Relaxed structures: VNi7Ge2

Hydrostatic pressure was applied to VNi7Ge2. The atoms and the lattice relaxed at each pressure.

VNi7Ge2 (I4/mmm), relaxed in r2SCAN (VASP):
{"group": "I4/mmm", "cell": {"a": 3.563, "c": 19.321}, "sites": [["Ge", "4e", 0, 0, 0.3293], ["Ni", "2b", 0, 0, 0.5], ["Ni", "4d", 0, 0.5, 0.25], ["Ni", "8g", 0, 0.5, 0.0886], ["V", "2a", 0, 0, 0]]}

VNi7Ge2 (I4/mmm), relaxed in optB88-vdW (VASP):
{"group": "I4/mmm", "cell": {"a": 3.576, "c": 19.889}, "sites": [["Ge", "4e", 0, 0, 0.3299], ["Ni", "2b", 0, 0, 0.5], ["Ni", "4d", 0, 0.5, 0.25], ["Ni", "8g", 0, 0.5, 0.0872], ["V", "2a", 0, 0, 0]]}

VNi7Ge2 (I4/mmm), relaxed in AM05 (SIESTA):
{"group": "I4/mmm", "cell": {"a": 3.518, "c": 19.681}, "sites": [["Ge", "4e", 0, 0, 0.3301], ["Ni", "2b", 0, 0, 0.5], ["Ni", "4d", 0, 0.5, 0.25], ["Ni", "8g", 0, 0.5, 0.0871], ["V", "2a", 0, 0, 0]]}

VNi7Ge2 (I4/mmm), at 2 GPa, relaxed in r2SCAN (VASP):
{"group": "I4/mmm", "cell": {"a": 3.551, "c": 19.253}, "sites": [["Ge", "4e", 0, 0, 0.3293], ["Ni", "2b", 0, 0, 0.5], ["Ni", "4d", 0, 0.5, 0.25], ["Ni", "8g", 0, 0.5, 0.0887], ["V", "2a", 0, 0, 0]]}

VNi7Ge2 (I4/mmm), at 2 GPa, relaxed in PBEsol (Quantum ESPRESSO):
{"group": "I4/mmm", "cell": {"a": 3.521, "c": 19.371}, "sites": [["Ge", "4e", 0, 0, 0.3296], ["Ni", "2b", 0, 0, 0.5], ["Ni", "4d", 0, 0.5, 0.25], ["Ni", "8g", 0, 0.5, 0.0883], ["V", "2a", 0, 0, 0]]}

VNi7Ge2 (I4/mmm), at 2 GPa, relaxed in optB88-vdW (VASP):
{"group": "I4/mmm", "cell": {"a": 3.562, "c": 19.808}, "sites": [["Ge", "4e", 0, 0, 0.3299], ["Ni", "2b", 0, 0, 0.5], ["Ni", "4d", 0, 0.5, 0.25], ["Ni", "8g", 0, 0.5, 0.0874], ["V", "2a", 0, 0, 0]]}

VNi7Ge2 (I4/mmm), at 2 GPa, relaxed in AM05 (SIESTA):
{"group": "I4/mmm", "cell": {"a": 3.504, "c": 19.635}, "sites": [["Ge", "4e", 0, 0, 0.3302], ["Ni", "2b", 0, 0, 0.5], ["Ni", "4d", 0, 0.5, 0.25], ["Ni", "8g", 0, 0.5, 0.0872], ["V", "2a", 0, 0, 0]]}

VNi7Ge2 (I4/mmm), at 4 GPa, relaxed in r2SCAN (VASP):
{"group": "I4/mmm", "cell": {"a": 3.539, "c": 19.189}, "sites": [["Ge", "4e", 0, 0, 0.3293], ["Ni", "2b", 0, 0, 0.5], ["Ni", "4d", 0, 0.5, 0.25], ["Ni", "8g", 0, 0.5, 0.0889], ["V", "2a", 0, 0, 0]]}

VNi7Ge2 (I4/mmm), at 4 GPa, relaxed in PBEsol (Quantum ESPRESSO):
{"group": "I4/mmm", "cell": {"a": 3.51, "c": 19.303}, "sites": [["Ge", "4e", 0, 0, 0.3296], ["Ni", "2b", 0, 0, 0.5], ["Ni", "4d", 0, 0.5, 0.25], ["Ni", "8g", 0, 0.5, 0.0884], ["V", "2a", 0, 0, 0]]}

VNi7Ge2 (I4/mmm), at 4 GPa, relaxed in optB88-vdW (VASP):
{"group": "I4/mmm", "cell": {"a": 3.549, "c": 19.732}, "sites": [["Ge", "4e", 0, 0, 0.3298], ["Ni", "2b", 0, 0, 0.5], ["Ni", "4d", 0, 0.5, 0.25], ["Ni", "8g", 0, 0.5, 0.0876], ["V", "2a", 0, 0, 0]]}

VNi7Ge2 (I4/mmm), at 4 GPa, relaxed in AM05 (SIESTA):
{"group": "I4/mmm", "cell": {"a": 3.494, "c": 19.552}, "sites": [["Ge", "4e", 0, 0, 0.3302], ["Ni", "2b", 0, 0, 0.5], ["Ni", "4d", 0, 0.5, 0.25], ["Ni", "8g", 0, 0.5, 0.0873], ["V", "2a", 0, 0, 0]]}

VNi7Ge2 (I4/mmm), at 6 GPa, relaxed in r2SCAN (VASP):
{"group": "I4/mmm", "cell": {"a": 3.527, "c": 19.126}, "sites": [["Ge", "4e", 0, 0, 0.3292], ["Ni", "2b", 0, 0, 0.5], ["Ni", "4d", 0, 0.5, 0.25], ["Ni", "8g", 0, 0.5, 0.089], ["V", "2a", 0, 0, 0]]}

VNi7Ge2 (I4/mmm), at 6 GPa, relaxed in PBEsol (Quantum ESPRESSO):
{"group": "I4/mmm", "cell": {"a": 3.499, "c": 19.239}, "sites": [["Ge", "4e", 0, 0, 0.3295], ["Ni", "2b", 0, 0, 0.5], ["Ni", "4d", 0, 0.5, 0.25], ["Ni", "8g", 0, 0.5, 0.0886], ["V", "2a", 0, 0, 0]]}

VNi7Ge2 (I4/mmm), at 6 GPa, relaxed in optB88-vdW (VASP):
{"group": "I4/mmm", "cell": {"a": 3.536, "c": 19.66}, "sites": [["Ge", "4e", 0, 0, 0.3298], ["Ni", "2b", 0, 0, 0.5], ["Ni", "4d", 0, 0.5, 0.25], ["Ni", "8g", 0, 0.5, 0.0878], ["V", "2a", 0, 0, 0]]}

VNi7Ge2 (I4/mmm), at 6 GPa, relaxed in AM05 (SIESTA):
{"group": "I4/mmm", "cell": {"a": 3.486, "c": 19.465}, "sites": [["Ge", "4e", 0, 0, 0.3303], ["Ni", "2b", 0, 0, 0.5], ["Ni", "4d", 0, 0.5, 0.25], ["Ni", "8g", 0, 0.5, 0.0875], ["V", "2a", 0, 0, 0]]}
